Relaxed structures from a DFT study of these cases:
- the reaction Hf(NMe2)* + F* + HNMe2(g) → Hf(NMe2)2* + HF(g) at a top Hf atom (originally bonded to 6 F) on amorphous HfF4
- the reaction Hf(NMe2)2* + 2 F* → Hf vacancy + HfF2(NMe2)2(g) at a top Hf atom (originally bonded to 6 F) on amorphous HfF4
- the reaction Hf* + 4 F* → Hf vacancy + HfF4(g) at a top Hf atom (originally bonded to 6 F) on amorphous HfF4
- the reaction Hf* + 4 F* + 2 HNMe2(g) → Hf vacancy + HfF2(NMe2)2(g) + 2 HF(g) at a top Hf atom (originally bonded to 6 F) on amorphous HfF4
- the reaction Hf(NMe2)* + F* + Ga(NMe2)3(g) → Hf(NMe2)2* + GaF(NMe2)2(g) at a top Hf atom (originally bonded to 6 F) on amorphous HfF4
- the reaction Hf* + 4 F* + 2 Ga(NMe2)3(g) → Hf vacancy + HfF2(NMe2)2(g) + 2 GaF(NMe2)2(g) at a top Hf atom (originally bonded to 6 F) on amorphous HfF4
- a top Hf atom (originally bonded to 6 F) carrying 1 NMe2 (the surface has 1 F fewer) on amorphous HfF4
- a top Hf atom (originally bonded to 6 F) carrying 2 NMe2 (the surface has 2 F fewer) on amorphous HfF4

They can include metastable forms and reference structures, such as a clean host or a free molecule. Learned potentials proposed many of the starting structures, and made any amorphous part.

A slab (C4F82H12Hf21N2), relaxed in r2SCAN+rVV10 with the first 41 atoms held:
121
Lattice="11.8 0 0 0 11.8 0 0 0 30" pbc="T T F"
F 5.717 9.584 6
F 1.492 7.548 6.907
F 9.397 2.659 7.144
F 1.214 11.111 7.293
F 5.964 4.958 7.647
F 2.848 3.16 7.697
F 9.274 11.02 7.718
F 5.382 11.571 7.737
F 3.58 6.214 7.822
F 3.494 8.928 7.803
Hf 5.394 9.531 7.841
F 5.854 7.575 8.051
F 11.416 1.073 8.326
F 5.754 2.096 8.572
F 0.294 3.442 8.555
F 7.288 9.639 8.612
F 8.407 6.707 8.658
Hf 2.073 7.484 8.687
Hf 10.201 2.698 8.822
F 10.072 4.825 8.817
F 11.653 7.276 8.796
F 3.118 0.094 8.944
F 1.584 5.478 9.087
Hf 5.205 5.897 9.073
Hf 1.021 11.507 9.11
F 1.482 9.423 9.271
Hf 2.189 3.504 9.42
Hf 8.826 10.73 9.517
Hf 5.036 0.693 9.615
F 9.318 0.978 9.594
F 9.474 8.8 9.646
Hf 9.971 6.732 9.745
F 4.931 10.3 9.732
F 11.016 10.793 9.744
F 8.427 3.249 9.844
F 3.878 7.447 9.807
F 1.375 1.622 9.867
F 7.02 11.754 9.894
F 3.743 4.77 10.005
F 3.712 2.307 10.123
F 6.196 4.356 10.172
F 6.255 6.862 10.557
F 10.851 2.762 10.879
F 1.63 7.317 10.855
F 10.905 5.33 10.998
F 1.714 11.199 11.121
F 6.018 1.926 11.166
F 11.065 7.771 11.241
F 1.273 3.817 11.295
F 8.696 6.635 11.337
F 4.15 0.217 11.469
Hf 7.334 3.409 11.546
F 7.445 8.934 11.524
F 9.023 11.044 11.599
F 8.399 1.65 12.032
F 11.284 0.386 12.127
F 9.137 4.084 12.201
F 6.869 5.185 12.403
Hf 11.306 3.983 12.493
Hf 7.057 7.304 12.475
F 2.301 9.202 12.485
Hf 0.777 7.746 12.639
F 11.594 9.575 12.812
Hf 2.884 11.116 12.771
F 0.591 5.698 12.862
F 5.086 7.059 12.85
F 4.645 10.065 12.854
F 2.354 1.325 12.989
Hf 9.668 0.474 13.124
F 4.036 4.385 13.231
F 10.497 2.363 13.462
F 6.762 2.946 13.495
F 2.537 6.897 13.458
F 1.09 3.347 13.725
F 10.836 7.382 13.666
F 4.599 1.438 13.776
F 8.367 6.837 13.923
F 6.714 8.784 13.969
F 9.488 10.401 14.034
F 6.565 11.517 13.961
F 1.282 11.053 14.058
F 10.407 4.816 14.189
Hf 3.067 2.837 14.262
F 8.367 1.214 14.627
Hf 4.079 6.215 14.621
F 0.986 8.508 14.672
F 10.93 0.256 14.794
F 5.914 5.718 14.824
F 3.571 10.97 14.77
F 4.282 8.361 14.867
Hf 11.426 10.043 14.89
Hf 5.411 10.063 14.89
Hf 6.36 1.646 15.031
F 2.783 4.661 15.201
F 4.853 3.038 15.44
Hf 10.058 6.467 15.455
F 2.435 1.924 15.776
F 10.257 8.559 15.765
F 5.487 0.134 16.045
H 11.688 3.713 15.986
H 7.443 7.673 16.073
N 11.581 5.75 16.527
F 3.832 6.52 16.474
F 7.088 2.343 16.614
F 6.09 9.509 16.557
F 0.249 10.385 16.631
C 0.214 4.386 16.779
H 1.3 4.327 16.865
N 8.664 6.152 16.854
H 6.576 6.472 17.032
C 7.513 7.032 16.95
H 11.725 7.667 17.443
H 1.399 6.696 17.508
C 0.305 6.648 17.558
H 11.598 4.018 17.727
H 7.598 7.683 17.829
H 9.567 4.578 17.925
H 7.804 4.63 18.022
C 8.709 5.246 17.989
H 0.02 6.299 18.558
H 8.77 5.802 18.934

A slab (C4F82H12Hf21N2), relaxed in r2SCAN+rVV10 with the first 41 atoms held:
121
Lattice="11.8 0 0 0 11.8 0 0 0 30" pbc="T T F"
F 5.717 9.584 6
F 1.492 7.548 6.907
F 9.397 2.659 7.144
F 1.214 11.111 7.293
F 5.964 4.958 7.647
F 2.848 3.16 7.697
F 9.274 11.02 7.718
F 5.382 11.571 7.737
F 3.58 6.214 7.822
F 3.494 8.928 7.803
Hf 5.394 9.531 7.841
F 5.854 7.575 8.051
F 11.416 1.073 8.326
F 5.754 2.096 8.572
F 0.294 3.442 8.555
F 7.288 9.639 8.612
F 8.407 6.707 8.658
Hf 2.073 7.484 8.687
Hf 10.201 2.698 8.822
F 10.072 4.825 8.817
F 11.653 7.276 8.796
F 3.118 0.094 8.944
F 1.584 5.478 9.087
Hf 5.205 5.897 9.073
Hf 1.021 11.507 9.11
F 1.482 9.423 9.271
Hf 2.189 3.504 9.42
Hf 8.826 10.73 9.517
Hf 5.036 0.693 9.615
F 9.318 0.978 9.594
F 9.474 8.8 9.646
Hf 9.971 6.732 9.745
F 4.931 10.3 9.732
F 11.016 10.793 9.744
F 8.427 3.249 9.844
F 3.878 7.447 9.807
F 1.375 1.622 9.867
F 7.02 11.754 9.894
F 3.743 4.77 10.005
F 3.712 2.307 10.123
F 6.196 4.356 10.172
F 6.273 6.842 10.549
F 10.858 2.767 10.877
F 1.636 7.323 10.852
F 10.908 5.326 10.992
F 1.715 11.213 11.124
F 6.016 1.919 11.17
F 1.284 3.818 11.303
F 8.682 6.629 11.331
F 11.065 7.771 11.252
F 4.149 0.231 11.47
Hf 7.34 3.396 11.534
F 7.423 8.897 11.602
F 9.023 11.034 11.601
F 8.404 1.639 12.028
F 11.284 0.394 12.115
F 9.139 4.075 12.202
F 6.866 5.159 12.383
Hf 11.309 3.993 12.491
Hf 7.021 7.258 12.532
F 2.319 9.218 12.478
Hf 0.789 7.773 12.629
F 4.974 7.165 12.679
F 0.584 5.721 12.845
F 11.615 9.603 12.799
Hf 2.883 11.14 12.774
F 4.643 10.099 12.869
F 2.379 1.364 12.999
Hf 9.675 0.471 13.122
F 4.164 4.437 13.235
F 10.508 2.366 13.459
F 6.789 2.944 13.498
F 2.523 6.905 13.477
F 1.107 3.375 13.734
F 10.885 7.436 13.702
F 4.615 1.473 13.789
F 8.467 6.904 13.891
F 6.672 8.779 14.014
F 9.503 10.395 14.036
F 1.279 11.091 14.049
F 6.563 11.517 13.988
F 10.412 4.836 14.179
Hf 3.092 2.89 14.257
F 6.114 6.14 14.507
Hf 4.155 6.263 14.493
F 8.373 1.211 14.629
F 1.03 8.555 14.668
F 10.93 0.262 14.792
F 4.214 8.38 14.843
F 3.56 11.002 14.78
Hf 11.44 10.05 14.889
Hf 5.387 10.072 14.907
Hf 6.372 1.651 15.036
F 2.802 4.74 15.123
F 4.898 3.109 15.417
Hf 10.085 6.487 15.455
F 2.494 1.987 15.783
F 10.298 8.569 15.81
H 11.553 3.723 16.034
F 5.489 0.151 16.06
H 7.542 7.758 16.092
F 4.187 6.38 16.382
N 11.634 5.78 16.506
F 7.099 2.352 16.619
F 5.989 9.489 16.594
F 0.274 10.423 16.62
H 1.281 4.264 16.751
C 0.197 4.396 16.767
N 8.678 6.152 16.833
H 6.594 6.542 16.948
C 7.553 7.066 16.933
H 1.598 6.616 17.323
H 0.208 7.708 17.324
C 0.51 6.667 17.453
H 11.653 4.086 17.763
H 9.531 4.531 17.871
C 8.691 5.22 17.946
H 7.626 7.664 17.851
H 7.77 4.626 17.959
H 0.28 6.38 18.486
H 8.76 5.752 18.903

A slab (C4F82H12Hf21N2), relaxed in r2SCAN+rVV10 with the first 41 atoms held:
121
Lattice="11.8 0 0 0 11.8 0 0 0 30" pbc="T T F"
F 5.717 9.584 6
F 1.492 7.548 6.907
F 9.397 2.659 7.144
F 1.214 11.111 7.293
F 5.964 4.958 7.647
F 2.848 3.16 7.697
F 9.274 11.02 7.718
F 5.382 11.571 7.737
F 3.58 6.214 7.822
F 3.494 8.928 7.803
Hf 5.394 9.531 7.841
F 5.854 7.575 8.051
F 11.416 1.073 8.326
F 5.754 2.096 8.572
F 0.294 3.442 8.555
F 7.288 9.639 8.612
F 8.407 6.707 8.658
Hf 2.073 7.484 8.687
Hf 10.201 2.698 8.822
F 10.072 4.825 8.817
F 11.653 7.276 8.796
F 3.118 0.094 8.944
F 1.584 5.478 9.087
Hf 5.205 5.897 9.073
Hf 1.021 11.507 9.11
F 1.482 9.423 9.271
Hf 2.189 3.504 9.42
Hf 8.826 10.73 9.517
Hf 5.036 0.693 9.615
F 9.318 0.978 9.594
F 9.474 8.8 9.646
Hf 9.971 6.732 9.745
F 4.931 10.3 9.732
F 11.016 10.793 9.744
F 8.427 3.249 9.844
F 3.878 7.447 9.807
F 1.375 1.622 9.867
F 7.02 11.754 9.894
F 3.743 4.77 10.005
F 3.712 2.307 10.123
F 6.196 4.356 10.172
F 6.282 6.834 10.543
F 10.854 2.775 10.878
F 1.647 7.324 10.851
F 10.906 5.327 10.995
F 1.72 11.218 11.124
F 6.017 1.925 11.171
F 11.075 7.779 11.231
F 1.289 3.801 11.308
F 8.687 6.625 11.337
F 4.152 0.237 11.471
Hf 7.34 3.399 11.539
F 7.426 8.893 11.572
F 9.021 11.044 11.597
F 8.405 1.651 12.015
F 11.286 0.408 12.101
F 9.141 4.085 12.229
F 6.864 5.155 12.398
Hf 11.323 3.997 12.489
Hf 7.015 7.266 12.526
F 2.315 9.229 12.475
F 4.947 7.162 12.634
Hf 0.787 7.781 12.618
F 0.618 5.714 12.815
F 11.585 9.601 12.79
Hf 2.887 11.148 12.779
F 4.647 10.105 12.869
F 2.375 1.381 12.996
Hf 9.677 0.488 13.108
F 4.184 4.43 13.257
F 10.513 2.379 13.457
F 6.766 2.918 13.503
F 2.509 6.917 13.505
F 10.892 7.385 13.658
F 4.584 1.417 13.819
F 1.111 3.381 13.752
F 8.471 6.935 13.902
F 6.672 8.799 13.958
F 9.49 10.424 14.023
F 1.258 11.118 14.02
F 6.568 11.5 13.991
F 10.478 4.846 14.214
Hf 3.086 2.88 14.28
Hf 4.157 6.258 14.464
F 6.13 6.262 14.451
F 8.369 1.23 14.61
F 1.012 8.587 14.639
F 10.921 0.289 14.783
F 4.202 8.358 14.848
F 3.525 10.934 14.785
Hf 5.386 10.033 14.909
Hf 11.425 10.078 14.873
Hf 6.36 1.585 15.031
F 2.796 4.733 15.133
F 4.918 3.073 15.423
Hf 10.094 6.504 15.446
H 7.499 4.761 15.6
F 2.484 1.985 15.805
F 10.269 8.593 15.752
F 5.445 0.07 16.045
F 4.279 6.317 16.351
H 11.15 4.219 16.508
F 6.099 9.385 16.529
C 7.568 5.112 16.632
N 11.713 6.273 16.595
F 0.259 10.462 16.603
F 7.046 2.093 16.701
H 1.064 4.506 16.81
N 8.766 5.91 16.824
H 6.657 5.675 16.859
C 0.057 4.879 17.02
H 1.891 6.871 17.05
H 0.683 8.168 17.1
H 7.601 4.237 17.288
C 0.854 7.115 17.307
H 11.671 4.783 18.097
C 8.926 6.23 18.237
H 9.837 6.804 18.41
H 0.75 6.966 18.391
H 8.076 6.825 18.593
H 8.968 5.316 18.843

A slab (C4F82H12Hf21N2), relaxed in r2SCAN+rVV10 with the first 41 atoms held:
121
Lattice="11.8 0 0 0 11.8 0 0 0 30" pbc="T T F"
F 5.717 9.584 6
F 1.492 7.548 6.907
F 9.397 2.659 7.144
F 1.214 11.111 7.293
F 5.964 4.958 7.647
F 2.848 3.16 7.697
F 9.274 11.02 7.718
F 5.382 11.571 7.737
F 3.58 6.214 7.822
F 3.494 8.928 7.803
Hf 5.394 9.531 7.841
F 5.854 7.575 8.051
F 11.416 1.073 8.326
F 5.754 2.096 8.572
F 0.294 3.442 8.555
F 7.288 9.639 8.612
F 8.407 6.707 8.658
Hf 2.073 7.484 8.687
Hf 10.201 2.698 8.822
F 10.072 4.825 8.817
F 11.653 7.276 8.796
F 3.118 0.094 8.944
F 1.584 5.478 9.087
Hf 5.205 5.897 9.073
Hf 1.021 11.507 9.11
F 1.482 9.423 9.271
Hf 2.189 3.504 9.42
Hf 8.826 10.73 9.517
Hf 5.036 0.693 9.615
F 9.318 0.978 9.594
F 9.474 8.8 9.646
Hf 9.971 6.732 9.745
F 4.931 10.3 9.732
F 11.016 10.793 9.744
F 8.427 3.249 9.844
F 3.878 7.447 9.807
F 1.375 1.622 9.867
F 7.02 11.754 9.894
F 3.743 4.77 10.005
F 3.712 2.307 10.123
F 6.196 4.356 10.172
F 6.256 6.861 10.557
F 10.853 2.761 10.878
F 1.631 7.318 10.854
F 10.905 5.328 10.997
F 1.714 11.2 11.121
F 6.017 1.925 11.166
F 11.065 7.77 11.243
F 1.274 3.818 11.296
F 8.694 6.634 11.336
F 4.149 0.218 11.468
Hf 7.334 3.407 11.545
F 7.443 8.931 11.531
F 9.022 11.042 11.6
F 8.399 1.648 12.032
F 11.283 0.387 12.126
F 9.136 4.081 12.198
F 6.868 5.182 12.403
Hf 11.306 3.983 12.492
Hf 7.054 7.3 12.479
F 2.305 9.203 12.484
Hf 0.781 7.748 12.638
F 5.077 7.064 12.838
F 11.6 9.578 12.81
Hf 2.884 11.119 12.771
F 0.588 5.701 12.861
F 4.646 10.071 12.856
F 2.355 1.329 12.989
Hf 9.668 0.473 13.125
F 4.045 4.39 13.236
F 10.497 2.363 13.461
F 6.763 2.944 13.496
F 2.536 6.895 13.461
F 1.091 3.351 13.728
F 10.842 7.393 13.671
F 4.599 1.439 13.778
F 8.376 6.841 13.919
F 6.709 8.78 13.975
F 9.491 10.397 14.036
F 6.565 11.514 13.966
F 1.281 11.059 14.057
F 10.399 4.821 14.18
Hf 3.068 2.84 14.263
F 8.367 1.212 14.628
Hf 4.086 6.216 14.615
F 0.994 8.513 14.672
F 10.928 0.255 14.795
F 5.933 5.751 14.805
F 3.567 10.971 14.772
F 4.273 8.362 14.861
Hf 11.43 10.042 14.891
Hf 5.406 10.062 14.892
Hf 6.36 1.644 15.032
F 2.784 4.665 15.202
F 4.858 3.043 15.438
Hf 10.059 6.468 15.454
F 2.441 1.924 15.778
F 10.268 8.558 15.777
F 5.485 0.133 16.046
H 11.621 3.686 15.982
H 7.49 7.719 16.074
N 11.578 5.726 16.516
F 3.86 6.511 16.473
F 7.089 2.339 16.616
F 6.07 9.504 16.564
F 0.257 10.391 16.629
H 1.266 4.265 16.829
C 0.18 4.353 16.765
N 8.661 6.157 16.846
C 7.533 7.067 16.944
H 6.58 6.533 17.011
H 11.785 7.643 17.418
C 0.335 6.615 17.538
H 1.429 6.63 17.48
H 11.574 3.998 17.723
H 7.627 7.705 17.831
H 9.51 4.538 17.892
H 7.75 4.647 17.99
C 8.676 5.233 17.967
H 0.047 6.282 18.543
H 8.754 5.772 18.921
